Relaxed structures: F-43m ZnTe(110) on Pbam Pb3O4(100)

4 cells of ZnTe(110) on 3 of Pb3O4(100), with [1-11] along [001]; the film is strained by −0.5% and −2.1% in the plane and +0.9% along its normal. The learned potential PET-MAD placed the film on the substrate, for up to three pairs of terminations. DFT then relaxed up to 6 Å on each side of the interface, with the rest of the substrate held and the rest of the film rigid, and the same atoms of each slab alone.

The strained slab of F-43m ZnTe(110) alone (36 Te and 36 Zn atoms), relaxed in r2SCAN+rVV10:
72
Lattice="-10.317 0 0 -3.439 -9.8833 0 0 0 32" pbc="T T F"
Te -7.134 -7.675 7.114
Te -3.694 -5.203 7.115
Te -10.573 -2.733 7.114
Te -7.135 -0.264 7.115
Zn -4.697 -7.437 7.863
Zn -11.576 -4.967 7.865
Zn -8.137 -2.498 7.863
Zn -4.699 -0.027 7.864
Zn -11.293 -9.084 9.405
Zn -7.853 -6.613 9.404
Zn -4.414 -4.141 9.404
Zn -0.975 -1.671 9.404
Te -3.592 -9.058 9.529
Te -10.47 -6.588 9.531
Te -7.031 -4.117 9.53
Te -3.592 -1.644 9.529
Te -7.043 -7.799 11.641
Te -3.603 -5.328 11.64
Te -10.482 -2.857 11.641
Te -7.045 -0.388 11.641
Zn -4.431 -7.815 11.69
Zn -11.308 -5.344 11.69
Zn -7.87 -2.875 11.69
Zn -4.431 -0.403 11.69
Zn -11.3 -9.064 13.831
Te -3.589 -9.051 13.83
Te -10.467 -6.581 13.83
Zn -7.861 -6.593 13.831
Te -7.028 -4.11 13.83
Zn -4.422 -4.122 13.831
Zn -0.983 -1.651 13.831
Te -3.589 -1.639 13.83
Te -7.028 -7.816 16.002
Zn -4.422 -7.828 16.003
Zn -11.3 -5.357 16.003
Te -3.589 -5.345 16.002
Te -10.467 -2.874 16.002
Zn -7.861 -2.887 16.003
Te -7.028 -0.404 16.002
Zn -4.422 -0.416 16.003
Zn -11.3 -9.064 18.174
Te -3.589 -9.051 18.174
Te -10.467 -6.581 18.174
Zn -7.861 -6.593 18.174
Te -7.028 -4.11 18.174
Zn -4.422 -4.122 18.174
Zn -0.983 -1.651 18.174
Te -3.589 -1.639 18.174
Zn -4.431 -7.819 20.311
Zn -11.309 -5.348 20.311
Zn -7.87 -2.877 20.311
Zn -4.431 -0.406 20.311
Te -7.041 -7.802 20.361
Te -3.602 -5.331 20.361
Te -10.48 -2.86 20.361
Te -7.041 -0.389 20.361
Te -3.588 -9.058 22.472
Te -10.466 -6.587 22.472
Te -7.027 -4.116 22.472
Te -3.588 -1.645 22.472
Zn -11.291 -9.083 22.596
Zn -7.852 -6.612 22.596
Zn -4.413 -4.141 22.596
Zn -0.974 -1.671 22.596
Zn -4.695 -7.439 24.136
Zn -11.573 -4.968 24.136
Zn -8.134 -2.497 24.136
Zn -4.695 -0.026 24.136
Te -7.133 -7.673 24.886
Te -3.694 -5.202 24.886
Te -10.572 -2.731 24.886
Te -7.133 -0.261 24.886
